Relaxed surfaces of Zr2PbC (P63/mmc)

Miller indices refer to the conventional cell with roughly a = 3.4 Å, c = 14.8 Å. A slab's termination, or an adsorbate's site, needn't be the most stable one. Unless it was free, the lattice is the bulk crystal's, which may come from another functional.

A (0001) slab (2 C, 2 Pb and 4 Zr atoms), relaxed in RPBE with the first 3 atoms held:
8
Lattice="3.4297 0 0 -1.7148 2.9702 0 0 0 27.5419" pbc="T T F"
Pb 1.715 0.99 12.496
Zr 0 1.98 15.046
C 0 0 16.269
Zr 1.715 0.99 7.496
C 0 0 8.707
Zr 0 1.98 9.939
Zr 1.715 0.99 17.5
Pb 0 1.98 20.261

A (0001) slab with H added as an adsorbate (6 C, 1 H, 6 Pb and 12 Zr atoms), relaxed in RPBE with the first 15 atoms held:
25
Lattice="0 5.9403 0 -5.1445 2.9702 0 0 0 27.5419" pbc="T T F"
Pb -3.43 1.98 6.031
Pb 0 1.98 6.031
Pb -1.715 4.95 6.031
Zr -1.715 0.99 8.792
Zr -3.43 3.96 8.792
Zr 0 3.96 8.792
C 0 0 10.023
C -1.715 2.97 10.023
C -3.43 5.94 10.023
Zr -3.43 1.98 11.246
Zr 0 1.98 11.246
Zr -1.715 4.95 11.246
Pb -1.715 0.99 13.796
Pb -3.43 3.96 13.796
Pb 0 3.96 13.796
Zr -3.43 1.98 16.332
Zr 0 1.98 16.374
Zr -1.715 4.95 16.374
C -5.131 2.962 17.589
C -1.729 2.962 17.589
C -3.43 5.956 17.589
Zr -1.756 1.014 18.798
Zr -3.43 3.913 18.797
Zr -5.104 6.954 18.797
H -3.43 1.98 19.797

A (0001) slab with H added as an adsorbate (6 C, 1 H, 6 Pb and 12 Zr atoms), relaxed in RPBE with the first 15 atoms held:
25
Lattice="0 5.9403 0 -5.1445 2.9702 0 0 0 27.5419" pbc="T T F"
Pb -3.43 1.98 6.031
Pb 0 1.98 6.031
Pb -1.715 4.95 6.031
Zr -1.715 0.99 8.792
Zr -3.43 3.96 8.792
Zr 0 3.96 8.792
C 0 0 10.023
C -1.715 2.97 10.023
C -3.43 5.94 10.023
Zr -3.43 1.98 11.246
Zr 0 1.98 11.246
Zr -1.715 4.95 11.246
Pb -1.715 0.99 13.796
Pb -3.43 3.96 13.796
Pb 0 3.96 13.796
Zr -5.122 4.937 16.356
Zr -1.715 4.976 16.357
Zr -3.452 7.907 16.357
C -1.714 2.97 17.478
C 0 0 17.623
C -3.43 5.94 17.623
Zr -1.715 1.06 18.804
Zr -3.368 3.925 18.804
Zr -0.061 3.925 18.804
H -1.716 2.971 19.978
